Tetragonal HgInGa4Se8 from first principles

HgInGa4Se8 was derived from CuInGa4Se8 (P-42m; itself a constructed crystal) by replacing Cu by Hg.

How was it computed?
Structure relaxed by PBEsol in the program GPAW. Relaxed separately: the machine-learned potential PET-OMAD-S and r2SCAN (VASP).

Computing times, on virtual CPUs of a shared Intel Xeon server
Method | k-points | One run
PBEsol (GPAW) | 6×6×3 | 3.1 min on 2 CPUs
r2SCAN (VASP) | 6×6×3 | not given
TASK (VASP) | 6×6×3 | not given
HSE06 (VASP) | 6×6×4 | not given
PET-OMAD-S | n/a | under 1 s on 1 CPU
One run is the wall time to compute the 14-atom cell from scratch, at fixed geometry with those k-points, plus any analysis of its bands, orbitals and charges, which differs between methods. HSE06 (VASP) takes its exact exchange from every second k-point along each axis.

The density of states is a broadened average over interpolated bands, and can be 20% or more from the value at the Fermi level itself.

What does the calculation predict?
Property | PBEsol | PET-OMAD-S | r2SCAN
Formation energy (eV/atom) | −0.467 | −0.485 | −0.573
Volume per atom (Å³) | 25.85 | 25.39 | 26.73
Bulk modulus (GPa) | 31 | 36 | n/a
Density of states within 0.4 eV of E_F (states/eV per atom) | 0.28 | n/a | 0.28
Shear modulus (GPa) | 11 | 20 | n/a
Debye temperature from elasticity (K) | 155 | 210 | n/a
Highest phonon at Γ (cm⁻¹) | 235 | 259 | n/a

It has no band gap in PBEsol, and the states at the Fermi level are mainly Se p and Ga s. It has none in HSE06 either. Local-orbital BLYP in the program SIESTA disagrees on the volume per atom, giving 30.22 Å³.

What is known of its stability?
At 0 K, PBEsol finds no imaginary vibration at the zone centre.

Where are the atoms?
The crystal is tetragonal (P-42m). Its primitive cell in POSCAR format:
HgInGa4Se8
1.0
5.5973 0 0
0 5.5973 0
0 0 11.5515
Hg Ga Se In
1 4 8 1
Direct
0 0 0
0 0.5 0.2484
0.5 0 0.7516
0 0.5 0.7516
0.5 0 0.2484
0.2199 0.2199 0.3783
0.2199 0.7801 0.6217
0.7801 0.7801 0.3783
0.7801 0.2199 0.6217
0.2824 0.2824 0.8757
0.2824 0.7176 0.1243
0.7176 0.7176 0.8757
0.7176 0.2824 0.1243
0.5 0.5 0.5